Relaxed crystal structures

K2HgNiF6 (Fm-3m), relaxed in r2SCAN+U:
{"group": "Fm-3m", "cell": {"a": 8.51}, "sites": [["K", "8c", 0.25, 0.25, 0.25], ["Hg", "4a", 0, 0, 0], ["Ni", "4b", 0.5, 0.5, 0.5], ["F", "24e", 0.2661, 0, 0]]}

KNiF3 (Pm-3m), relaxed in r2SCAN+U:
{"group": "Pm-3m", "cell": {"a": 4.016}, "sites": [["K", "1b", 0.5, 0.5, 0.5], ["Ni", "1a", 0, 0, 0], ["F", "3d", 0.5, 0, 0]]}

K2NiF5 (P4/mmm), relaxed in r2SCAN+U:
{"group": "P4/mmm", "cell": {"a": 5.712, "c": 3.936}, "sites": [["K", "2e", 0, 0.5, 0.5], ["Ni", "1a", 0, 0, 0], ["F", "1b", 0, 0, 0.5], ["F", "4j", 0.2247, 0.2247, 0]]}

KNiF4 (Cmcm), relaxed in r2SCAN+U:
{"group": "Cmcm", "cell": {"a": 3.897, "b": 11.539, "c": 7.507}, "sites": [["K", "4c", 0.5, 0.2185, 0.25], ["Ni", "4a", 0, 0, 0], ["F", "4b", 0.5, 0, 0], ["F", "4c", 0, -0.0369, 0.25], ["F", "8f", 0, 0.1506, 0.0432]]}

HgNiF5 (C2/c), relaxed in r2SCAN+U:
{"group": "C2/c", "cell": {"a": 8.649, "b": 6.075, "c": 7.767, "beta": 114.82}, "sites": [["Hg", "4e", 0, 0.539, 0.25], ["Ni", "4a", 0, 0, 0], ["F", "4e", 0, 0.9215, 0.25], ["F", "8f", -0.0652, 0.2873, 0.0074], ["F", "8f", 0.2167, 0.0894, 0.1209]]}

HgNiF5 (Immm), relaxed in r2SCAN+U:
{"group": "Immm", "cell": {"a": 8.01, "b": 6.506, "c": 3.798}, "sites": [["Ni", "2a", 0, 0, 0], ["Hg", "2b", 0, 0.5, 0.5], ["F", "2c", 0.5, 0.5, 0], ["F", "4e", 0.2264, 0, 0], ["F", "4g", 0, 0.2955, 0]]}

K2NiF5 (Immm), relaxed in r2SCAN+U:
{"group": "Immm", "cell": {"a": 4.081, "b": 5.677, "c": 10.715}, "sites": [["K", "4i", 0, 0, 0.3386], ["Ni", "2a", 0, 0, 0], ["F", "2b", 0, 0.5, 0.5], ["F", "8l", 0, 0.2243, 0.1203]]}

K2NiF5 (Cmmm), relaxed in r2SCAN+U:
{"group": "Cmmm", "cell": {"a": 10.294, "b": 6.102, "c": 3.872}, "sites": [["K", "4h", 0.2983, 0, 0.5], ["Ni", "2a", 0, 0, 0], ["F", "2d", 0, 0, 0.5], ["F", "8p", 0.1258, 0.2099, 0]]}

KNiF4 (P-62m), relaxed in r2SCAN+U:
{"group": "P-62m", "cell": {"a": 8.612, "c": 3.918}, "sites": [["K", "3g", 0.5764, 0, 0.5], ["Ni", "3f", 0.2372, 0, 0], ["F", "3f", 0.8134, 0, 0], ["F", "3g", 0.2357, 0, 0.5], ["F", "6j", 0.4676, 0.1679, 0]]}

K2NiF5 (P4/mmm), relaxed in HSE06:
{"group": "P4/mmm", "cell": {"a": 5.821, "c": 3.951}, "sites": [["K", "2e", 0, 0.5, 0.5], ["Ni", "1a", 0, 0, 0], ["F", "1b", 0, 0, 0.5], ["F", "4j", 0.2194, 0.2194, 0]]}

KNiF3 (Pm-3m), relaxed in HSE06:
{"group": "Pm-3m", "cell": {"a": 4.029}, "sites": [["K", "1b", 0.5, 0.5, 0.5], ["Ni", "1a", 0, 0, 0], ["F", "3d", 0.5, 0, 0]]}

K3Ni2F10 (Pmmm), relaxed in r2SCAN+U:
{"group": "Pmmm", "cell": {"a": 11.611, "b": 5.838, "c": 3.806}, "sites": [["K", "2j", 0.2636, 0, 0.5], ["K", "1g", 0, 0.5, 0.5], ["Ni", "1a", 0, 0, 0], ["Ni", "1b", 0.5, 0, 0], ["F", "1c", 0, 0, 0.5], ["F", "1d", 0.5, 0, 0.5], ["F", "4y", 0.1088, 0.2192, 0], ["F", "4y", 0.3887, 0.2092, 0]]}

K2NiF4 (I4/mmm), relaxed in r2SCAN+U:
{"group": "I4/mmm", "cell": {"a": 4.011, "c": 13.033}, "sites": [["K", "4e", 0, 0, 0.3548], ["Ni", "2a", 0, 0, 0], ["F", "4c", 0, 0.5, 0], ["F", "4e", 0, 0, 0.1539]]}
